Relaxed structures from a DFT study of SiH2Cl2 adsorbed on Ru(0001), with a full layer of H in fcc hollows

They can include metastable forms and reference structures, such as a clean host or a free molecule. Learned potentials proposed many of the starting structures, and made any amorphous part.

A slab (Cl2H18Ru64Si), relaxed in r2SCAN+rVV10 with the first 32 atoms held:
85
Lattice="10.788 0 0 -5.394 9.3427 0 0 0 28" pbc="T T F"
Ru 0 1.557 5
Ru 2.697 1.557 5
Ru 5.394 1.557 5
Ru 8.091 1.557 5
Ru -1.349 3.893 5
Ru 1.349 3.893 5
Ru 4.045 3.893 5
Ru 6.743 3.893 5
Ru -2.697 6.229 5
Ru 0 6.229 5
Ru 2.697 6.229 5
Ru 5.394 6.229 5
Ru -4.045 8.564 5
Ru -1.349 8.564 5
Ru 1.349 8.564 5
Ru 4.045 8.564 5
Ru 1.349 0.779 7.126
Ru 4.045 0.779 7.126
Ru 6.743 0.779 7.126
Ru 9.44 0.779 7.126
Ru 0 3.114 7.126
Ru 2.697 3.114 7.126
Ru 5.394 3.114 7.126
Ru 8.091 3.114 7.126
Ru -1.349 5.45 7.126
Ru 1.349 5.45 7.126
Ru 4.045 5.45 7.126
Ru 6.743 5.45 7.126
Ru -2.697 7.786 7.126
Ru 0 7.786 7.126
Ru 2.697 7.786 7.126
Ru 5.394 7.786 7.126
Ru 0.005 1.555 9.233
Ru 2.702 1.554 9.233
Ru 5.399 1.554 9.233
Ru 8.096 1.554 9.233
Ru -1.343 3.89 9.234
Ru 1.354 3.89 9.232
Ru 4.051 3.891 9.23
Ru 6.747 3.89 9.232
Ru -2.692 6.226 9.232
Ru 0.005 6.226 9.231
Ru 2.702 6.226 9.232
Ru 5.399 6.226 9.232
Ru -4.041 8.561 9.231
Ru -1.343 8.562 9.233
Ru 1.354 8.561 9.23
Ru 4.051 8.561 9.232
Ru 1.356 0.774 11.337
Ru 4.053 0.775 11.338
Ru 6.75 0.774 11.337
Ru 9.447 0.775 11.338
Ru 0.006 3.109 11.336
Ru 2.705 3.11 11.337
Ru 5.401 3.111 11.337
Ru 8.1 3.109 11.336
Ru -1.341 5.445 11.338
Ru 1.357 5.446 11.337
Ru 4.053 5.445 11.337
Ru 6.749 5.446 11.337
Ru -2.69 7.782 11.337
Ru 0.009 7.782 11.337
Ru 2.704 7.782 11.337
Ru 5.402 7.782 11.337
H -1.338 2.322 12.371
H 1.37 2.323 12.365
H 4.056 2.331 12.374
H 6.741 2.322 12.365
H -2.69 4.674 12.365
H 0.014 4.673 12.364
H 2.704 4.664 12.375
H 5.407 4.665 12.375
H -4.034 7 12.375
H -1.338 7.008 12.369
H 1.358 7 12.375
H 4.056 7.002 12.372
H -5.384 9.339 12.375
H -2.688 9.336 12.374
H 0.011 9.336 12.374
H 2.707 9.34 12.375
H -1.336 5.498 14.587
Cl 0.335 3.246 15.221
Cl 7.778 3.247 15.22
Si -1.337 4.374 15.541
H -1.338 4.814 16.947

A slab (Cl2H18Ru64Si), relaxed in r2SCAN+rVV10 with the first 32 atoms held:
85
Lattice="10.788 0 0 -5.394 9.3427 0 0 0 28" pbc="T T F"
Ru 0 1.557 5
Ru 2.697 1.557 5
Ru 5.394 1.557 5
Ru 8.091 1.557 5
Ru -1.349 3.893 5
Ru 1.349 3.893 5
Ru 4.045 3.893 5
Ru 6.743 3.893 5
Ru -2.697 6.229 5
Ru 0 6.229 5
Ru 2.697 6.229 5
Ru 5.394 6.229 5
Ru -4.045 8.564 5
Ru -1.349 8.564 5
Ru 1.349 8.564 5
Ru 4.045 8.564 5
Ru 1.349 0.779 7.126
Ru 4.045 0.779 7.126
Ru 6.743 0.779 7.126
Ru 9.44 0.779 7.126
Ru 0 3.114 7.126
Ru 2.697 3.114 7.126
Ru 5.394 3.114 7.126
Ru 8.091 3.114 7.126
Ru -1.349 5.45 7.126
Ru 1.349 5.45 7.126
Ru 4.045 5.45 7.126
Ru 6.743 5.45 7.126
Ru -2.697 7.786 7.126
Ru 0 7.786 7.126
Ru 2.697 7.786 7.126
Ru 5.394 7.786 7.126
Ru 0.005 1.554 9.234
Ru 2.702 1.554 9.234
Ru 5.4 1.554 9.232
Ru 8.096 1.554 9.233
Ru -1.343 3.89 9.232
Ru 1.353 3.89 9.234
Ru 4.051 3.89 9.232
Ru 6.747 3.891 9.23
Ru -2.692 6.226 9.233
Ru 0.005 6.226 9.232
Ru 2.703 6.226 9.232
Ru 5.399 6.225 9.232
Ru -4.04 8.562 9.232
Ru -1.343 8.561 9.231
Ru 1.354 8.561 9.233
Ru 4.051 8.561 9.231
Ru 1.357 0.774 11.338
Ru 4.054 0.774 11.338
Ru 6.75 0.774 11.338
Ru 9.446 0.774 11.337
Ru 0.008 3.111 11.336
Ru 2.704 3.111 11.336
Ru 5.402 3.11 11.337
Ru 8.098 3.11 11.337
Ru -1.34 5.445 11.338
Ru 1.356 5.445 11.338
Ru 4.053 5.445 11.338
Ru 6.75 5.445 11.338
Ru -2.689 7.782 11.337
Ru 0.007 7.782 11.337
Ru 2.705 7.782 11.337
Ru 5.401 7.782 11.337
H 1.36 2.326 12.365
H 4.067 2.323 12.364
H 6.753 2.331 12.374
H 9.438 2.323 12.365
H -2.684 4.663 12.376
H 0.012 4.676 12.372
H 2.706 4.676 12.371
H 5.4 4.663 12.376
H -4.035 7.003 12.373
H -1.339 7.001 12.373
H 1.358 7.001 12.373
H 4.057 7 12.374
H -5.389 9.336 12.373
H -2.68 9.337 12.372
H 0.01 9.337 12.374
H 2.708 9.338 12.375
H 1.359 0.776 14.627
Cl -0.314 3.04 15.23
Cl 3.028 3.037 15.232
Si 1.356 1.912 15.566
H 1.356 1.492 16.977

A slab (Cl2H18Ru64Si), relaxed in r2SCAN+rVV10 with the first 32 atoms held:
85
Lattice="10.788 0 0 -5.394 9.3427 0 0 0 28" pbc="T T F"
Ru 0 1.557 5
Ru 2.697 1.557 5
Ru 5.394 1.557 5
Ru 8.091 1.557 5
Ru -1.349 3.893 5
Ru 1.349 3.893 5
Ru 4.045 3.893 5
Ru 6.743 3.893 5
Ru -2.697 6.229 5
Ru 0 6.229 5
Ru 2.697 6.229 5
Ru 5.394 6.229 5
Ru -4.045 8.564 5
Ru -1.349 8.564 5
Ru 1.349 8.564 5
Ru 4.045 8.564 5
Ru 1.349 0.779 7.126
Ru 4.045 0.779 7.126
Ru 6.743 0.779 7.126
Ru 9.44 0.779 7.126
Ru 0 3.114 7.126
Ru 2.697 3.114 7.126
Ru 5.394 3.114 7.126
Ru 8.091 3.114 7.126
Ru -1.349 5.45 7.126
Ru 1.349 5.45 7.126
Ru 4.045 5.45 7.126
Ru 6.743 5.45 7.126
Ru -2.697 7.786 7.126
Ru 0 7.786 7.126
Ru 2.697 7.786 7.126
Ru 5.394 7.786 7.126
Ru 0.005 1.555 9.234
Ru 2.702 1.554 9.232
Ru 5.399 1.555 9.232
Ru 8.096 1.555 9.232
Ru -1.344 3.89 9.231
Ru 1.354 3.89 9.232
Ru 4.051 3.89 9.23
Ru 6.747 3.89 9.232
Ru -2.692 6.226 9.232
Ru 0.005 6.226 9.233
Ru 2.702 6.226 9.232
Ru 5.399 6.226 9.232
Ru -4.041 8.562 9.234
Ru -1.343 8.562 9.232
Ru 1.353 8.562 9.231
Ru 4.051 8.562 9.233
Ru 1.357 0.774 11.336
Ru 4.053 0.774 11.338
Ru 6.75 0.774 11.337
Ru 9.447 0.774 11.338
Ru 0.007 3.111 11.337
Ru 2.705 3.111 11.336
Ru 5.401 3.111 11.337
Ru 8.099 3.11 11.337
Ru -1.341 5.446 11.337
Ru 1.356 5.446 11.337
Ru 4.053 5.445 11.336
Ru 6.75 5.447 11.338
Ru -2.69 7.782 11.338
Ru 0.008 7.782 11.337
Ru 2.704 7.781 11.337
Ru 5.403 7.781 11.336
H -1.336 2.336 12.372
H 1.358 2.343 12.364
H 4.052 2.328 12.375
H 6.754 2.33 12.373
H -2.688 4.665 12.373
H 0.011 4.665 12.374
H 2.708 4.665 12.374
H 5.404 4.67 12.375
H -4.027 6.998 12.372
H -1.338 7.001 12.373
H 1.359 7.001 12.374
H 4.044 6.995 12.363
H -5.386 9.338 12.364
H -2.679 9.331 12.371
H 0.01 9.338 12.374
H 2.704 9.333 12.372
H 9.47 0.808 14.621
Cl 1.482 1.066 15.228
Cl 5.141 7.55 15.232
Si 10.441 0.221 15.562
H 10.078 0.443 16.972

A slab (Cl2H18Ru64Si), relaxed in r2SCAN+rVV10 with the first 32 atoms held:
85
Lattice="10.788 0 0 -5.394 9.3427 0 0 0 28" pbc="T T F"
Ru 0 1.557 5
Ru 2.697 1.557 5
Ru 5.394 1.557 5
Ru 8.091 1.557 5
Ru -1.349 3.893 5
Ru 1.349 3.893 5
Ru 4.045 3.893 5
Ru 6.743 3.893 5
Ru -2.697 6.229 5
Ru 0 6.229 5
Ru 2.697 6.229 5
Ru 5.394 6.229 5
Ru -4.045 8.564 5
Ru -1.349 8.564 5
Ru 1.349 8.564 5
Ru 4.045 8.564 5
Ru 1.349 0.779 7.126
Ru 4.045 0.779 7.126
Ru 6.743 0.779 7.126
Ru 9.44 0.779 7.126
Ru 0 3.114 7.126
Ru 2.697 3.114 7.126
Ru 5.394 3.114 7.126
Ru 8.091 3.114 7.126
Ru -1.349 5.45 7.126
Ru 1.349 5.45 7.126
Ru 4.045 5.45 7.126
Ru 6.743 5.45 7.126
Ru -2.697 7.786 7.126
Ru 0 7.786 7.126
Ru 2.697 7.786 7.126
Ru 5.394 7.786 7.126
Ru 0.005 1.555 9.232
Ru 2.702 1.555 9.232
Ru 5.399 1.554 9.232
Ru 8.096 1.554 9.232
Ru -1.344 3.89 9.231
Ru 1.353 3.89 9.233
Ru 4.051 3.89 9.23
Ru 6.748 3.89 9.232
Ru -2.692 6.226 9.233
Ru 0.005 6.226 9.232
Ru 2.702 6.226 9.233
Ru 5.399 6.226 9.233
Ru -4.04 8.561 9.234
Ru -1.344 8.562 9.232
Ru 1.354 8.562 9.23
Ru 4.05 8.562 9.232
Ru 1.356 0.774 11.338
Ru 4.054 0.775 11.337
Ru 6.75 0.773 11.337
Ru 9.446 0.775 11.337
Ru 0.007 3.111 11.337
Ru 2.706 3.111 11.337
Ru 5.401 3.111 11.337
Ru 8.099 3.11 11.337
Ru -1.341 5.445 11.337
Ru 1.356 5.446 11.338
Ru 4.053 5.445 11.337
Ru 6.75 5.446 11.338
Ru -2.691 7.781 11.336
Ru 0.008 7.782 11.337
Ru 2.704 7.782 11.337
Ru 5.403 7.781 11.336
H 0.007 0.002 12.365
H 2.711 0.002 12.365
H -1.337 2.329 12.375
H 1.359 2.337 12.369
H 4.055 2.329 12.375
H 6.753 2.33 12.372
H -2.687 4.669 12.375
H 0.01 4.665 12.374
H 2.708 4.665 12.374
H 5.404 4.668 12.375
H -4.036 6.993 12.371
H -1.327 6.994 12.365
H 1.359 7.002 12.374
H 4.045 6.994 12.365
H 0.007 9.336 12.375
H 2.71 9.336 12.375
H 1.361 0.817 14.592
Cl -2.381 7.891 15.219
Cl 5.061 7.924 15.222
Si -4.043 9.033 15.544
H 1.357 0.127 16.951

A slab (Cl2H18Ru64Si), relaxed in rev-vdW-DF2 with the first 32 atoms held:
85
Lattice="10.8452 0 0 -5.4226 9.3922 0 0 0 28.1484" pbc="T T F"
Ru 0 1.565 5.027
Ru 2.711 1.565 5.027
Ru 5.423 1.565 5.027
Ru 8.134 1.565 5.027
Ru -1.356 3.914 5.027
Ru 1.356 3.914 5.027
Ru 4.066 3.914 5.027
Ru 6.779 3.914 5.027
Ru -2.711 6.262 5.027
Ru 0 6.262 5.027
Ru 2.711 6.262 5.027
Ru 5.423 6.262 5.027
Ru -4.066 8.609 5.027
Ru -1.356 8.609 5.027
Ru 1.356 8.609 5.027
Ru 4.066 8.609 5.027
Ru 1.356 0.783 7.164
Ru 4.066 0.783 7.164
Ru 6.779 0.783 7.164
Ru 9.49 0.783 7.164
Ru 0 3.131 7.164
Ru 2.711 3.131 7.164
Ru 5.423 3.131 7.164
Ru 8.134 3.131 7.164
Ru -1.356 5.479 7.164
Ru 1.356 5.479 7.164
Ru 4.066 5.479 7.164
Ru 6.779 5.479 7.164
Ru -2.711 7.827 7.164
Ru 0 7.827 7.164
Ru 2.711 7.827 7.164
Ru 5.423 7.827 7.164
Ru 0.005 1.563 9.281
Ru 2.717 1.563 9.281
Ru 5.427 1.562 9.281
Ru 8.139 1.562 9.281
Ru -1.351 3.911 9.281
Ru 1.361 3.911 9.28
Ru 4.072 3.911 9.279
Ru 6.783 3.911 9.28
Ru -2.706 6.259 9.28
Ru 0.005 6.259 9.28
Ru 2.717 6.259 9.281
Ru 5.427 6.259 9.28
Ru -4.062 8.607 9.28
Ru -1.351 8.607 9.281
Ru 1.361 8.607 9.28
Ru 4.072 8.607 9.281
Ru 1.362 0.779 11.396
Ru 4.074 0.779 11.396
Ru 6.785 0.779 11.396
Ru 9.496 0.779 11.396
Ru 0.006 3.126 11.394
Ru 2.718 3.127 11.395
Ru 5.429 3.127 11.395
Ru 8.142 3.126 11.394
Ru -1.349 5.474 11.396
Ru 1.363 5.475 11.395
Ru 4.074 5.474 11.396
Ru 6.784 5.475 11.395
Ru -2.705 7.823 11.396
Ru 0.008 7.823 11.396
Ru 2.718 7.823 11.396
Ru 5.429 7.823 11.396
H -1.345 2.337 12.439
H 1.372 2.339 12.436
H 4.076 2.344 12.442
H 6.779 2.338 12.435
H -2.705 4.696 12.434
H 0.011 4.697 12.434
H 2.718 4.69 12.442
H 5.435 4.69 12.442
H -4.057 7.038 12.442
H -1.346 7.043 12.438
H 1.364 7.038 12.442
H 4.076 7.039 12.44
H -5.414 9.389 12.442
H -2.703 9.387 12.441
H 0.01 9.386 12.441
H 2.721 9.39 12.442
H -1.42 5.504 14.721
Cl 7.857 3.154 15.344
Cl 0.374 3.328 15.36
Si -1.367 4.375 15.681
H -1.397 4.807 17.098

A slab (Cl2H18Ru64Si), relaxed in vdW-DF2 with the first 32 atoms held:
85
Lattice="11.1785 0 0 -5.5893 9.6809 0 0 0 29.0136" pbc="T T F"
Ru 0 1.613 5.181
Ru 2.795 1.613 5.181
Ru 5.589 1.613 5.181
Ru 8.384 1.613 5.181
Ru -1.398 4.034 5.181
Ru 1.398 4.034 5.181
Ru 4.191 4.034 5.181
Ru 6.987 4.034 5.181
Ru -2.795 6.455 5.181
Ru 0 6.455 5.181
Ru 2.795 6.455 5.181
Ru 5.589 6.455 5.181
Ru -4.191 8.874 5.181
Ru -1.398 8.874 5.181
Ru 1.398 8.874 5.181
Ru 4.191 8.874 5.181
Ru 1.398 0.807 7.384
Ru 4.191 0.807 7.384
Ru 6.987 0.807 7.384
Ru 9.782 0.807 7.384
Ru 0 3.227 7.384
Ru 2.795 3.227 7.384
Ru 5.589 3.227 7.384
Ru 8.384 3.227 7.384
Ru -1.398 5.647 7.384
Ru 1.398 5.647 7.384
Ru 4.191 5.647 7.384
Ru 6.987 5.647 7.384
Ru -2.795 8.068 7.384
Ru 0 8.068 7.384
Ru 2.795 8.068 7.384
Ru 5.589 8.068 7.384
Ru 0.006 1.61 9.566
Ru 2.8 1.611 9.567
Ru 5.595 1.61 9.566
Ru 8.389 1.61 9.566
Ru -1.392 4.031 9.566
Ru 1.403 4.031 9.566
Ru 4.197 4.031 9.565
Ru 6.992 4.031 9.565
Ru -2.789 6.451 9.565
Ru 0.006 6.451 9.565
Ru 2.8 6.451 9.566
Ru 5.595 6.451 9.566
Ru -4.187 8.871 9.566
Ru -1.392 8.871 9.566
Ru 1.403 8.871 9.565
Ru 4.197 8.871 9.566
Ru 1.403 0.804 11.747
Ru 4.198 0.804 11.747
Ru 6.993 0.804 11.747
Ru 9.787 0.804 11.748
Ru 0.006 3.223 11.744
Ru 2.801 3.224 11.747
Ru 5.595 3.224 11.747
Ru 8.391 3.222 11.744
Ru -1.391 5.644 11.745
Ru 1.404 5.644 11.746
Ru 4.199 5.643 11.747
Ru 6.992 5.644 11.746
Ru -2.789 8.064 11.747
Ru 0.007 8.064 11.747
Ru 2.801 8.064 11.747
Ru 5.596 8.064 11.747
H -1.393 2.412 12.766
H 1.41 2.413 12.765
H 4.198 2.417 12.77
H 6.987 2.413 12.765
H -2.787 4.843 12.761
H 0.006 4.843 12.762
H 2.798 4.837 12.771
H 5.598 4.836 12.771
H -4.185 7.257 12.77
H -1.391 7.258 12.768
H 1.403 7.256 12.77
H 4.198 7.257 12.768
H -5.583 9.68 12.77
H -2.789 9.677 12.77
H 0.007 9.677 12.769
H 2.801 9.679 12.77
H -1.338 5.676 15.255
Cl 0.219 3.291 15.807
Cl 7.999 3.506 15.818
Si -1.408 4.532 16.175
H -1.378 4.924 17.591
